Relaxed structures: amorphous Be0.7Si0.3O1.3 on 4H-SiC

The learned potential PET-MAD made the insulator by melting and quenching. DFT then relaxed each cell, the stacks only partly.

A periodic stack with two interfaces, and hydrogen caps where the channel is cut (Be38C120H24O82Si136), relaxed in r2SCAN:
400
Lattice="9.2284 5.328 0 -9.2284 5.328 0 0 0 44.787" pbc="T T T"
Si 4.605 2.681 0.029
Si 3.112 5.332 0.034
Si 6.156 5.337 0.049
Si 1.58 8.032 0.009
Si 1.562 2.67 0.061
Si -6.155 5.365 0.086
Si 0.006 10.645 0.08
C -4.59 4.442 0.523
C -3.025 1.801 0.604
C 0.024 1.768 0.63
C -1.531 4.475 0.574
C 1.559 4.455 0.625
C 7.693 4.451 0.629
C -3.062 7.132 0.612
C 0.033 7.114 0.566
C 3.092 7.119 0.622
C 3.083 1.786 0.694
C -7.682 4.452 0.696
C 4.632 4.451 0.68
Si -3.064 1.784 2.497
Si 0.003 1.771 2.517
Si 3.075 1.778 2.545
Si -4.604 4.435 2.482
Si -1.54 4.448 2.478
Si 1.542 4.445 2.514
Si 4.617 4.44 2.534
Si 7.687 4.442 2.523
Si -3.071 7.108 2.5
Si 0.007 7.099 2.489
Si 3.078 7.106 2.511
Si -7.69 4.442 2.55
C -1.538 0.888 3.142
C 1.538 0.888 3.142
C -6.152 3.552 3.142
C -3.076 3.552 3.142
C 0 3.552 3.142
C 3.076 3.552 3.142
C 6.152 3.552 3.142
C -4.614 6.216 3.142
C -1.538 6.216 3.142
C 1.538 6.216 3.142
C 4.614 6.216 3.142
C 0 8.88 3.142
Si -1.538 0.888 5.036
Si 1.538 0.888 5.036
Si -6.152 3.552 5.036
Si -3.076 3.552 5.036
Si 0 3.552 5.036
Si 3.076 3.552 5.036
Si 6.152 3.552 5.036
Si -4.614 6.216 5.036
Si -1.538 6.216 5.036
Si 1.538 6.216 5.036
Si 4.614 6.216 5.036
Si 0 8.88 5.036
C -3.076 1.776 5.666
C 0 1.776 5.666
C 3.076 1.776 5.666
C -7.69 4.44 5.666
C -4.614 4.44 5.666
C -1.538 4.44 5.666
C 1.538 4.44 5.666
C 4.614 4.44 5.666
C 7.69 4.44 5.666
C -3.076 7.104 5.666
C 0 7.104 5.666
C 3.076 7.104 5.666
Si -3.076 1.776 7.554
Si 0 1.776 7.554
Si 3.076 1.776 7.554
Si -7.69 4.44 7.554
Si -4.614 4.44 7.554
Si -1.538 4.44 7.554
Si 1.538 4.44 7.554
Si 4.614 4.44 7.554
Si 7.69 4.44 7.554
Si -3.076 7.104 7.554
Si 0 7.104 7.554
Si 3.076 7.104 7.554
C 0 0 8.178
C -4.614 2.664 8.178
C -1.538 2.664 8.178
C 1.538 2.664 8.178
C 4.614 2.664 8.178
C -6.152 5.328 8.178
C -3.076 5.328 8.178
C 0 5.328 8.178
C 3.076 5.328 8.178
C 6.152 5.328 8.178
C -1.538 7.992 8.178
C 1.538 7.992 8.178
Si 0 0 10.071
Si -4.614 2.664 10.071
Si -1.538 2.664 10.071
Si 1.538 2.664 10.071
Si 4.614 2.664 10.071
Si -6.152 5.328 10.071
Si -3.076 5.328 10.071
Si 0 5.328 10.071
Si 3.076 5.328 10.071
Si 6.152 5.328 10.071
Si -1.538 7.992 10.071
Si 1.538 7.992 10.071
C -3.076 1.776 10.702
C 0 1.776 10.702
C 3.076 1.776 10.702
C -7.69 4.44 10.702
C -4.614 4.44 10.702
C -1.538 4.44 10.702
C 1.538 4.44 10.702
C 4.614 4.44 10.702
C 7.69 4.44 10.702
C -3.076 7.104 10.702
C 0 7.104 10.702
C 3.076 7.104 10.702
H -3.076 1.776 11.772
H 0 1.776 11.772
H 3.076 1.776 11.772
H -7.69 4.44 11.772
H -4.614 4.44 11.772
H -1.538 4.44 11.772
H 1.538 4.44 11.772
H 4.614 4.44 11.772
H 7.69 4.44 11.772
H -3.076 7.104 11.772
H 0 7.104 11.772
H 3.076 7.104 11.772
H -3.076 1.776 15.632
H 0 1.776 15.632
H 3.076 1.776 15.632
H -7.69 4.44 15.632
H -4.614 4.44 15.632
H -1.538 4.44 15.632
H 1.538 4.44 15.632
H 4.614 4.44 15.632
H 7.69 4.44 15.632
H -3.076 7.104 15.632
H 0 7.104 15.632
H 3.076 7.104 15.632
C -3.076 1.776 16.702
C 0 1.776 16.702
C 3.076 1.776 16.702
C -7.69 4.44 16.702
C -4.614 4.44 16.702
C -1.538 4.44 16.702
C 1.538 4.44 16.702
C 4.614 4.44 16.702
C 7.69 4.44 16.702
C -3.076 7.104 16.702
C 0 7.104 16.702
C 3.076 7.104 16.702
Si 0 0 17.333
Si -4.614 2.664 17.333
Si -1.538 2.664 17.333
Si 1.538 2.664 17.333
Si 4.614 2.664 17.333
Si -6.152 5.328 17.333
Si -3.076 5.328 17.333
Si 0 5.328 17.333
Si 3.076 5.328 17.333
Si 6.152 5.328 17.333
Si -1.538 7.992 17.333
Si 1.538 7.992 17.333
C 0 0 19.227
C -4.614 2.664 19.227
C -1.538 2.664 19.227
C 1.538 2.664 19.227
C 4.614 2.664 19.227
C -6.152 5.328 19.227
C -3.076 5.328 19.227
C 0 5.328 19.227
C 3.076 5.328 19.227
C 6.152 5.328 19.227
C -1.538 7.992 19.227
C 1.538 7.992 19.227
Si -3.076 1.776 19.85
Si 0 1.776 19.85
Si 3.076 1.776 19.85
Si -7.69 4.44 19.85
Si -4.614 4.44 19.85
Si -1.538 4.44 19.85
Si 1.538 4.44 19.85
Si 4.614 4.44 19.85
Si 7.69 4.44 19.85
Si -3.076 7.104 19.85
Si 0 7.104 19.85
Si 3.076 7.104 19.85
C -3.076 1.776 21.738
C 0 1.776 21.738
C 3.076 1.776 21.738
C -7.69 4.44 21.738
C -4.614 4.44 21.738
C -1.538 4.44 21.738
C 1.538 4.44 21.738
C 4.614 4.44 21.738
C 7.69 4.44 21.738
C -3.076 7.104 21.738
C 0 7.104 21.738
C 3.076 7.104 21.738
Si -1.538 0.888 22.369
Si 1.538 0.888 22.369
Si -6.152 3.552 22.369
Si -3.076 3.552 22.369
Si 0 3.552 22.369
Si 3.076 3.552 22.369
Si 6.152 3.552 22.369
Si -4.614 6.216 22.369
Si -1.538 6.216 22.369
Si 1.538 6.216 22.369
Si 4.614 6.216 22.369
Si 0 8.88 22.369
C -1.538 0.888 24.262
C 1.538 0.888 24.262
C -6.152 3.552 24.262
C -3.076 3.552 24.262
C 0 3.552 24.262
C 3.076 3.552 24.262
C 6.152 3.552 24.262
C -4.614 6.216 24.262
C -1.538 6.216 24.262
C 1.538 6.216 24.262
C 4.614 6.216 24.262
C 0 8.88 24.262
Si -0.006 1.771 24.933
Si -4.624 4.447 24.903
Si -1.533 4.432 24.869
Si 1.54 4.434 24.881
Si 4.608 4.437 24.931
Si -6.144 7.106 24.894
Si -3.074 7.107 24.866
Si 0 7.094 24.88
Si 3.066 7.092 24.871
Si 6.148 7.103 24.894
Si -1.544 9.76 24.875
Si 1.536 9.762 24.89
C -1.538 4.413 26.718
C 1.532 4.407 26.747
C -3.076 7.097 26.731
C 3.036 7.072 26.734
C -1.57 9.732 26.732
C -4.648 4.461 26.847
C -6.137 7.105 26.792
C -0.007 7.064 26.754
C 6.119 7.099 26.774
C 1.525 9.742 26.786
C -0.018 1.744 26.924
C 4.59 4.428 26.885
Si -3.038 5.329 27.3
Si -1.533 7.951 27.344
Si 4.552 7.97 27.332
Si 1.567 2.668 27.389
Si -0.006 5.271 27.406
Si 3.01 5.316 27.449
Si 6.155 5.327 27.429
Si -6.232 5.361 27.445
Si 1.508 7.952 27.373
Si -0.041 10.55 27.412
Si -1.606 2.684 27.46
Si -4.57 7.96 27.46
O -2.789 5.417 28.931
O 4.215 7.919 28.928
O 0.081 5.088 28.997
O 6.362 5.379 29.029
O -1.462 7.813 29.01
O 1.458 7.889 29.046
O -0.18 10.16 29.024
O 1.834 2.782 29.075
O -1.855 2.852 29.068
O 2.711 5.479 29.086
O -6.568 5.601 29.088
O -4.298 7.762 29.077
Be -2.603 6.856 29.62
Be 2.812 7.027 29.55
Be -2.563 4.046 29.676
Be 7.694 5.226 29.684
Be 0.011 8.437 29.69
Be 1.239 4.49 29.805
Si 2.17 1.477 30.087
Be -4.698 2.964 30.361
Be -4.508 7.384 30.544
O -3.624 3.935 30.831
O 0.827 1.394 30.999
O 3.501 7.287 31.003
O -3.211 6.692 31.088
O 7.746 5.47 31.225
O -5.854 6.972 31.187
O -0.204 8.485 31.217
O 0.853 4.011 31.251
Be -3.734 5.274 31.598
Be -2.275 1.391 31.666
Si 0.278 2.683 31.874
O -1.381 2.598 32.133
Si -0.871 9.556 32.142
O 3.622 4.767 32.177
Si 3.924 6.315 32.223
O 5.586 6.392 32.379
O -4.343 5.335 33.026
Be -5.291 6.59 32.999
O -2.283 9.206 32.971
Be -3.037 7.83 33.209
O -4.548 7.92 33.236
Be 3.811 3.831 33.331
O 0.081 10.141 33.34
O 3.12 6.988 33.443
O 0.696 2.392 33.453
Be 6.174 5.249 33.493
Be -1.974 2.709 33.664
Be -3.093 5.292 33.988
O -6.431 6.33 34.213
O -2.347 6.705 34.162
Be -0.651 0.434 34.347
O -2.004 1.193 34.251
O -2.561 3.908 34.378
O 2.689 3.71 34.511
Si 1.86 2.301 34.573
Be 0.692 9.232 34.689
O 5.342 4.919 34.802
Be -5.872 4.991 34.913
Si 3.19 7.516 34.944
O -0.065 7.932 34.857
O 2.427 9.014 34.956
O 4.785 7.627 35.294
Be 5.804 6.376 35.357
Si -1.395 7.29 35.406
Be 2.842 4.775 35.65
Be -3.497 3.581 35.709
O -0.05 10.551 35.654
O -4.621 4.946 35.891
O 2.598 6.32 35.874
O 1.084 2.168 35.99
Be 6.199 4.359 36.078
O -2.347 8.312 36.326
O -1.18 6.146 36.561
O 6.448 5.791 36.738
Si 0.468 0.883 36.821
O -2.71 3.095 36.939
O 2.844 4.29 37.086
O -5.7 7.032 37.059
Si -4.747 5.725 37.381
Be -0.304 5.395 37.6
Be 2.594 5.908 37.583
Si -2.387 1.749 37.689
Be -2.157 7.011 37.676
O -0.653 1.688 37.791
O -7.832 5.436 37.78
Si 3.184 2.994 38.017
O -3.368 6.173 37.973
O 1.017 6.185 38.031
O -5.518 4.686 38.426
Be 0.186 2.953 38.46
Be -7.056 4.373 38.462
O 3.719 6.362 38.46
O -0.599 4.246 38.6
O 1.708 2.792 38.8
O -1.171 7.421 38.923
O 4.419 3.217 38.981
O 1.155 8.647 39.08
O 6.243 6.89 39.156
Si 0.48 7.173 39.218
Si 4.642 6.835 39.664
Be -4.902 4.312 39.892
Be -0.718 4.353 40.166
Be -1.853 8.105 40.231
O 4.191 8.225 40.247
Be 0.478 9.467 40.277
Be 4.527 2.659 40.403
Be 1.737 2.987 40.392
O 0.65 6.608 40.694
O -4.305 5.343 40.754
O -0.937 9.214 40.826
O 0.345 3.479 40.917
O -3.152 7.542 40.908
O 3.078 2.67 41.034
O -7.655 4.825 41.024
O -1.549 5.397 41.023
O 4.692 5.818 40.958
Si -3.06 5.944 41.489
Be -0.18 5.929 41.782
Be -1.041 9.341 42.376
Be 3.029 2.656 42.541
Be 0.148 3.372 42.524
Si 4.674 6.083 42.537
Si -7.592 4.548 42.577
O -1.158 2.767 43.131
O 0.14 5.189 43.091
O -3.062 5.611 43.08
O 4.683 7.623 43.117
O -1.442 8.115 43.146
O 4.366 2.661 43.237
O 1.575 2.756 43.193
O -6.415 5.425 43.238
O 3.331 5.386 43.181
O 6.025 5.356 43.176
O 1.683 8.339 43.151
O 0.081 10.362 43.155
Si -1.472 2.694 44.705
Si 0.033 5.33 44.733
Si -3.056 5.393 44.701
Si 4.651 7.957 44.741
Si -1.523 8.006 44.761

A periodic stack with two interfaces, and hydrogen caps where the channel is cut (Be38C120H24O82Si136), relaxed in r2SCAN:
400
Lattice="9.2284 5.328 0 -9.2284 5.328 0 0 0 45.4743" pbc="T T T"
Si -0.015 0.038 -0.001
Si -4.585 2.698 0.031
Si 4.618 2.684 0.022
Si 3.038 5.342 0.013
Si 1.561 2.671 0.099
Si 6.148 5.377 0.092
C -7.657 4.463 0.475
C 0.009 7.13 0.542
C -3.05 1.816 0.633
C 0.006 1.786 0.641
C -4.59 4.48 0.602
C -1.541 4.465 0.642
C 4.598 4.465 0.597
C -3.059 7.13 0.59
C 3.09 7.118 0.628
C 1.537 4.459 0.666
C 7.696 4.468 0.684
C -6.12 7.114 0.671
Si -3.065 1.788 2.513
Si -0.006 1.776 2.514
Si -7.68 4.443 2.467
Si -1.542 4.442 2.503
Si 1.536 4.444 2.525
Si 4.606 4.442 2.512
Si 7.693 4.444 2.537
Si -4.607 4.451 2.494
Si -6.142 7.099 2.53
Si -3.071 7.104 2.494
Si 0 7.106 2.478
Si 3.075 7.104 2.51
C -1.538 0.888 3.142
C 1.538 0.888 3.142
C -6.152 3.552 3.142
C -3.076 3.552 3.142
C 0 3.552 3.142
C 3.076 3.552 3.142
C 6.152 3.552 3.142
C -4.614 6.216 3.142
C -1.538 6.216 3.142
C 1.538 6.216 3.142
C 4.614 6.216 3.142
C 0 8.88 3.142
Si -1.538 0.888 5.036
Si 1.538 0.888 5.036
Si -6.152 3.552 5.036
Si -3.076 3.552 5.036
Si 0 3.552 5.036
Si 3.076 3.552 5.036
Si 6.152 3.552 5.036
Si -4.614 6.216 5.036
Si -1.538 6.216 5.036
Si 1.538 6.216 5.036
Si 4.614 6.216 5.036
Si 0 8.88 5.036
C -3.076 1.776 5.666
C 0 1.776 5.666
C 3.076 1.776 5.666
C -7.69 4.44 5.666
C -4.614 4.44 5.666
C -1.538 4.44 5.666
C 1.538 4.44 5.666
C 4.614 4.44 5.666
C 7.69 4.44 5.666
C -3.076 7.104 5.666
C 0 7.104 5.666
C 3.076 7.104 5.666
Si -3.076 1.776 7.554
Si 0 1.776 7.554
Si 3.076 1.776 7.554
Si -7.69 4.44 7.554
Si -4.614 4.44 7.554
Si -1.538 4.44 7.554
Si 1.538 4.44 7.554
Si 4.614 4.44 7.554
Si 7.69 4.44 7.554
Si -3.076 7.104 7.554
Si 0 7.104 7.554
Si 3.076 7.104 7.554
C 0 0 8.178
C -4.614 2.664 8.178
C -1.538 2.664 8.178
C 1.538 2.664 8.178
C 4.614 2.664 8.178
C -6.152 5.328 8.178
C -3.076 5.328 8.178
C 0 5.328 8.178
C 3.076 5.328 8.178
C 6.152 5.328 8.178
C -1.538 7.992 8.178
C 1.538 7.992 8.178
Si 0 0 10.071
Si -4.614 2.664 10.071
Si -1.538 2.664 10.071
Si 1.538 2.664 10.071
Si 4.614 2.664 10.071
Si -6.152 5.328 10.071
Si -3.076 5.328 10.071
Si 0 5.328 10.071
Si 3.076 5.328 10.071
Si 6.152 5.328 10.071
Si -1.538 7.992 10.071
Si 1.538 7.992 10.071
C -3.076 1.776 10.702
C 0 1.776 10.702
C 3.076 1.776 10.702
C -7.69 4.44 10.702
C -4.614 4.44 10.702
C -1.538 4.44 10.702
C 1.538 4.44 10.702
C 4.614 4.44 10.702
C 7.69 4.44 10.702
C -3.076 7.104 10.702
C 0 7.104 10.702
C 3.076 7.104 10.702
H -3.076 1.776 11.772
H 0 1.776 11.772
H 3.076 1.776 11.772
H -7.69 4.44 11.772
H -4.614 4.44 11.772
H -1.538 4.44 11.772
H 1.538 4.44 11.772
H 4.614 4.44 11.772
H 7.69 4.44 11.772
H -3.076 7.104 11.772
H 0 7.104 11.772
H 3.076 7.104 11.772
H -3.076 1.776 15.632
H 0 1.776 15.632
H 3.076 1.776 15.632
H -7.69 4.44 15.632
H -4.614 4.44 15.632
H -1.538 4.44 15.632
H 1.538 4.44 15.632
H 4.614 4.44 15.632
H 7.69 4.44 15.632
H -3.076 7.104 15.632
H 0 7.104 15.632
H 3.076 7.104 15.632
C -3.076 1.776 16.702
C 0 1.776 16.702
C 3.076 1.776 16.702
C -7.69 4.44 16.702
C -4.614 4.44 16.702
C -1.538 4.44 16.702
C 1.538 4.44 16.702
C 4.614 4.44 16.702
C 7.69 4.44 16.702
C -3.076 7.104 16.702
C 0 7.104 16.702
C 3.076 7.104 16.702
Si 0 0 17.333
Si -4.614 2.664 17.333
Si -1.538 2.664 17.333
Si 1.538 2.664 17.333
Si 4.614 2.664 17.333
Si -6.152 5.328 17.333
Si -3.076 5.328 17.333
Si 0 5.328 17.333
Si 3.076 5.328 17.333
Si 6.152 5.328 17.333
Si -1.538 7.992 17.333
Si 1.538 7.992 17.333
C 0 0 19.227
C -4.614 2.664 19.227
C -1.538 2.664 19.227
C 1.538 2.664 19.227
C 4.614 2.664 19.227
C -6.152 5.328 19.227
C -3.076 5.328 19.227
C 0 5.328 19.227
C 3.076 5.328 19.227
C 6.152 5.328 19.227
C -1.538 7.992 19.227
C 1.538 7.992 19.227
Si -3.076 1.776 19.85
Si 0 1.776 19.85
Si 3.076 1.776 19.85
Si -7.69 4.44 19.85
Si -4.614 4.44 19.85
Si -1.538 4.44 19.85
Si 1.538 4.44 19.85
Si 4.614 4.44 19.85
Si 7.69 4.44 19.85
Si -3.076 7.104 19.85
Si 0 7.104 19.85
Si 3.076 7.104 19.85
C -3.076 1.776 21.738
C 0 1.776 21.738
C 3.076 1.776 21.738
C -7.69 4.44 21.738
C -4.614 4.44 21.738
C -1.538 4.44 21.738
C 1.538 4.44 21.738
C 4.614 4.44 21.738
C 7.69 4.44 21.738
C -3.076 7.104 21.738
C 0 7.104 21.738
C 3.076 7.104 21.738
Si -1.538 0.888 22.369
Si 1.538 0.888 22.369
Si -6.152 3.552 22.369
Si -3.076 3.552 22.369
Si 0 3.552 22.369
Si 3.076 3.552 22.369
Si 6.152 3.552 22.369
Si -4.614 6.216 22.369
Si -1.538 6.216 22.369
Si 1.538 6.216 22.369
Si 4.614 6.216 22.369
Si 0 8.88 22.369
C -1.538 0.888 24.262
C 1.538 0.888 24.262
C -6.152 3.552 24.262
C -3.076 3.552 24.262
C 0 3.552 24.262
C 3.076 3.552 24.262
C 6.152 3.552 24.262
C -4.614 6.216 24.262
C -1.538 6.216 24.262
C 1.538 6.216 24.262
C 4.614 6.216 24.262
C 0 8.88 24.262
Si -1.539 9.763 24.845
Si -0.008 1.782 24.879
Si 3.066 1.774 24.887
Si -4.614 4.443 24.919
Si -1.538 4.439 24.882
Si 1.546 4.436 24.945
Si 4.602 4.435 24.895
Si -3.077 7.102 24.872
Si -0.008 7.09 24.916
Si 3.078 7.101 24.906
Si 6.15 7.099 24.86
Si 1.546 9.749 24.894
C -3.092 7.106 26.739
C 6.139 7.074 26.716
C -1.542 9.751 26.713
C -0.043 1.774 26.766
C 3.034 1.755 26.763
C -1.553 4.418 26.752
C 4.588 4.409 26.79
C -0.041 7.056 26.838
C 3.082 7.097 26.788
C 1.537 9.704 26.8
C -4.611 4.448 26.901
C 1.555 4.419 26.948
Si 6.145 5.294 27.287
Si -0.015 10.627 27.266
Si -1.604 2.651 27.38
Si -6.198 5.326 27.402
Si -3.035 5.371 27.408
Si -4.641 7.948 27.398
Si -1.578 8.003 27.352
Si 4.635 7.955 27.411
Si 1.493 2.593 27.468
Si -0.041 5.255 27.485
Si 3.126 5.359 27.526
Si 1.522 7.885 27.496
O 6.178 5.255 28.934
O 0.012 10.601 28.911
O -1.821 2.826 29.017
O -4.664 7.741 28.996
O 4.852 7.741 29.023
O -1.754 8.175 29.014
O 1.358 2.229 29.106
O -0.252 5.013 29.128
O -6.418 5.538 29.1
O -2.729 5.531 29.054
O 1.497 7.551 29.076
O 3.407 5.624 29.158
Be 7.335 4.372 29.639
Be 4.889 6.122 29.557
Be -1.788 4.301 29.691
Si -7.97 6.015 29.722
Be -5.504 6.837 29.834
Be -2.009 6.791 29.769
Be -3.123 2.538 30.061
Be 2.39 6.796 30.122
Be 0.156 5.802 30.42
O -1.113 6.473 30.966
O 5.487 6.573 30.997
O -2.64 3.697 31.058
O 7.591 4.765 31.073
O 1.527 5.583 31.095
O -8.229 5.588 31.2
O -5.863 6.978 31.242
O 2.91 7.66 31.355
Be 6.47 5.562 31.713
Be -0.183 9.975 31.766
Be 4.242 7.13 31.998
O 0.307 8.458 31.953
Be -0.914 7.534 32.123
Be 1.819 8.434 32.151
Si 2.21 5.163 32.516
Si -3.143 3.965 32.606
O -3.665 5.507 32.623
Si 3.097 2.193 32.694
O 2.229 3.566 32.697
O 3.777 5.639 32.764
O -4.444 2.982 32.996
O 6.3 5.385 33.224
O -2.033 7.611 33.166
O 9.022 5.264 33.379
O -4.679 7.829 33.435
Si -3.355 6.824 33.539
O 2.243 9.242 33.56
O -2.01 3.685 33.697
O 1.357 5.851 33.73
O -6.957 6.517 33.653
Be 4.902 5.148 33.755
Si -7.891 5.25 33.97
Be 7.609 5.456 33.984
Be -5.55 3.307 34.139
Be -1.419 3.487 35.051
O -3.319 6.221 35.057
O 3.161 7.175 35.143
Si 1.858 6.155 35.254
O 4.844 4.924 35.387
O 7.372 6.017 35.449
O -0.082 2.764 35.468
O -4.823 3.99 35.524
O -8.226 5.362 35.575
O 2.149 4.606 35.937
Be -0.239 1.236 35.956
Be 3.637 4.031 36.114
Si -3.64 5.026 36.072
O 0.735 6.77 36.188
Si 5.955 5.769 36.273
Be 3.782 8.033 36.325
Be 0.747 3.704 36.418
O -2.237 4.153 36.36
Be -7.274 4.92 36.78
O 3.984 2.915 37.037
O 5.212 7.058 36.956
Be 0.83 8.04 36.98
O 2.374 8.688 37.187
O -0.274 9.005 37.323
O -4.162 5.753 37.434
O 6.517 4.846 37.545
O -6.778 6.123 37.514
O -0.408 1.014 37.581
O 0.014 3.558 37.832
Be -1.572 3.716 37.758
Si -5.368 6.828 37.787
Si 8.191 4.872 37.965
Be 0.402 2.127 38.422
Be 5.397 7.419 38.561
Be 2.605 8.094 38.669
O -2.621 3.289 38.88
O 3.965 7.734 39.131
Be 5.904 4.646 39.159
O 1.298 7.64 39.334
O -5.338 7.057 39.434
O 7.96 4.834 39.542
O 5.682 6.087 39.73
O 1.127 1.952 39.766
O -3.296 8.646 39.935
Be 2.57 1.868 40.274
Be -4.097 7.422 40.372
Be 4.454 7.078 40.484
Si -2.42 3.352 40.561
Be 7.232 5.92 40.585
Si 0.494 7.192 40.603
Be -1.835 8.933 40.594
O -1.367 2.064 40.699
O -0.95 7.682 40.808
Be 0.127 2.451 40.85
O -3.788 2.836 41.231
O -2.021 4.74 41.211
O 7.339 4.76 41.725
O 1.185 6.266 41.664
O -4.017 6.527 41.703
O 2.867 2.084 41.793
O 3.566 6.92 41.831
O 0.511 3.41 41.9
Be -2.832 5.548 42.297
Be 4.696 7.783 42.524
Be 1.724 2.846 42.583
Si 2.318 6.557 42.848
Si -5.2 6.808 42.86
Be -0.375 3.834 43.167
Si 7.559 4.594 43.315
O -5.865 5.602 43.729
O 1.723 7.785 43.734
O 4.551 2.648 43.836
O -1.363 2.837 43.814
O 0.003 5.165 43.845
O 8.947 5.291 43.827
O -3.009 5.433 43.781
O 2.884 5.396 43.813
O -1.612 8.358 43.811
O -4.566 2.744 43.917
O 6.254 5.337 43.926
O 1.666 2.606 43.998
Si -1.506 2.714 45.417
Si -3.035 5.347 45.397
Si -0.011 5.311 45.448
Si -6.08 5.39 45.404
Si 1.578 7.978 45.403
Si -1.542 8.047 45.46
